Relaxed structures: I41/a NbO2(100) on I41/amd ZrSiO4(100)

1 cell of NbO2(100) on 2 of ZrSiO4(100), with [001] along [001]; the film is strained by +0.1% and −3.5% in the plane and +0.9% along its normal. The learned potential PET-MAD placed the film on the substrate, for up to three pairs of terminations. DFT then relaxed up to 6 Å on each side of the interface, with the rest of the substrate held and the rest of the film rigid, and the same atoms of each slab alone.

The strained slab of I41/a NbO2(100) alone (64 Nb and 128 O atoms), relaxed in r2SCAN+rVV10:
192
Lattice="5.9897 0 0 0 13.211 0 0 0 40.32" pbc="T T F"
O 4.421 3.389 6.606
O 1.505 3.523 6.613
O 4.391 10.072 6.603
O 1.422 11.131 7.106
O 0.081 1.265 7.571
O 2.758 1.323 7.671
Nb 5.956 3.339 7.694
O 0.005 8.251 7.683
Nb 2.95 3.488 7.847
O 5.855 5.37 7.845
O 2.904 8.131 7.806
O 2.99 5.497 7.895
Nb 3.067 10.145 8.031
Nb 5.675 10.239 8.046
Nb 1.441 12.95 7.988
Nb 1.303 6.8 8.093
Nb 4.545 6.851 8.291
O 3.244 12.229 8.269
O 5.609 12.23 8.317
Nb 4.415 0.653 8.486
O 4.433 2.763 9.144
O 1.416 3.474 9.312
O 1.395 10.118 9.518
O 4.398 9.801 9.568
O 1.412 0.122 9.886
O 1.442 6.824 9.941
O 4.421 6.805 10.133
O 4.429 0.277 10.306
Nb 1.424 3.622 11.348
O 3.17 4.576 11.396
O 5.659 4.573 11.373
Nb 1.413 10.223 11.421
O 0.038 2.036 11.537
O 2.817 2.04 11.521
Nb 0.137 6.521 11.516
Nb 2.715 6.528 11.53
O 3.141 11.216 11.524
Nb 0.144 13.141 11.535
Nb 2.71 13.139 11.517
O 0.024 8.61 11.56
O 2.814 8.606 11.567
O 5.684 11.222 11.553
Nb 4.422 3.058 11.835
Nb 4.414 9.673 11.785
O 4.405 0.084 12.877
O 4.432 6.694 12.874
O 1.476 0.053 13.069
O 1.373 6.651 13.068
O 1.375 3.422 13.485
O 1.475 10.034 13.486
O 4.431 3.394 13.674
O 4.408 9.996 13.677
Nb 4.553 0.125 14.765
Nb 4.286 6.736 14.765
O 2.944 1.406 14.989
O 5.828 1.599 15.004
O 3.048 5.227 14.974
O 5.871 5.44 14.991
O 5.902 8.009 14.989
O 2.991 8.199 14.999
O 5.808 11.833 14.977
O 2.962 12.049 14.995
Nb 1.259 0.107 15.095
Nb 2.727 3.302 15.056
Nb 0.108 3.555 15.063
Nb 1.588 6.695 15.095
Nb 0.125 9.905 15.056
Nb 2.745 10.162 15.063
O 4.413 3.429 16.448
O 4.424 10.026 16.446
O 1.401 3.392 16.588
O 1.452 10.003 16.586
O 4.393 0.071 16.872
O 4.447 6.684 16.87
O 1.422 0.064 17.013
O 1.427 6.662 17.011
Nb 5.717 0.171 18.402
Nb 4.259 3.401 18.363
Nb 5.739 6.521 18.395
Nb 3.122 6.771 18.402
Nb 4.583 9.985 18.363
Nb 3.098 13.127 18.395
O 2.879 1.884 18.456
O 5.925 2.067 18.467
O 5.974 4.636 18.471
O 2.777 4.854 18.487
O 5.987 8.484 18.456
O 2.91 8.669 18.469
O 2.876 11.241 18.465
O 0.055 11.456 18.482
Nb 1.56 3.332 18.693
Nb 1.293 9.945 18.692
O 1.437 0.089 19.781
O 1.411 6.689 19.783
O 4.368 0.046 19.974
O 4.471 6.659 19.975
O 4.47 3.429 20.392
O 4.37 10.028 20.391
O 1.413 3.39 20.584
O 1.437 9.999 20.581
Nb 1.291 0.13 21.672
Nb 1.558 6.73 21.671
O 2.907 1.404 21.896
O 5.985 1.594 21.905
O 2.813 5.228 21.884
O 5.957 5.444 21.902
O 5.939 8.011 21.896
O 2.833 8.205 21.911
O 0.053 11.833 21.88
O 2.876 12.045 21.897
Nb 4.582 0.09 22.001
Nb 3.12 3.299 21.963
Nb 5.739 3.557 21.969
Nb 4.254 6.713 22.001
Nb 5.722 9.907 21.963
Nb 3.103 10.16 21.97
O 1.429 3.42 23.353
O 1.418 10.034 23.354
O 4.447 3.398 23.493
O 4.396 9.997 23.494
O 1.453 0.079 23.776
O 1.398 6.677 23.779
O 4.421 0.056 23.918
O 4.416 6.669 23.919
Nb 0.127 0.165 25.308
Nb 1.588 3.38 25.269
Nb 0.103 6.521 25.302
Nb 2.722 6.776 25.308
Nb 1.264 10.007 25.27
Nb 2.744 13.127 25.302
O 2.993 1.879 25.362
O 5.905 2.064 25.375
O 5.871 4.635 25.372
O 3.05 4.851 25.388
O 5.874 8.489 25.363
O 2.93 8.673 25.373
O 2.979 11.241 25.377
O 5.772 11.459 25.394
Nb 4.288 3.34 25.599
Nb 4.555 9.938 25.6
O 4.405 0.084 26.69
O 4.432 6.694 26.687
O 1.476 0.053 26.882
O 1.373 6.651 26.881
O 1.375 3.422 27.298
O 1.475 10.034 27.299
O 4.431 3.394 27.487
O 4.408 9.996 27.491
Nb 4.518 0.203 28.583
Nb 4.319 6.812 28.583
Nb 2.711 3.391 28.837
Nb 0.09 3.601 28.784
Nb 0.138 9.993 28.827
Nb 2.759 10.202 28.789
Nb 1.248 0.062 28.879
O 2.892 1.434 28.937
O 3.158 5.281 28.886
O 5.82 5.509 28.928
Nb 1.595 6.656 28.879
O 5.948 8.037 28.934
O 5.687 11.885 28.89
O 3.014 12.112 28.933
O 5.891 1.603 28.958
O 2.934 8.205 28.964
O 4.431 3.413 30.181
O 4.416 10.016 30.189
O 1.304 3.493 30.38
O 1.523 10.094 30.379
O 1.387 0.011 30.974
O 1.462 6.612 30.979
O 4.435 0.095 31.063
O 4.404 6.706 31.056
Nb 4.342 3.355 31.997
Nb 4.503 9.959 32.005
Nb 1.541 3.364 32.221
Nb 1.325 9.976 32.227
Nb 5.937 6.578 32.343
Nb 2.876 13.182 32.342
Nb 5.829 0.121 32.576
O 2.978 2.001 32.599
O 5.887 2.111 32.564
O 5.866 4.614 32.551
Nb 2.981 6.726 32.569
O 5.877 8.613 32.605
O 2.956 8.717 32.57
O 2.982 11.219 32.565
O 2.996 4.668 32.723
O 5.848 11.274 32.724
O 1.426 0.07 33.622
O 1.414 6.671 33.623
O 4.357 0.06 33.678
O 4.473 6.668 33.667
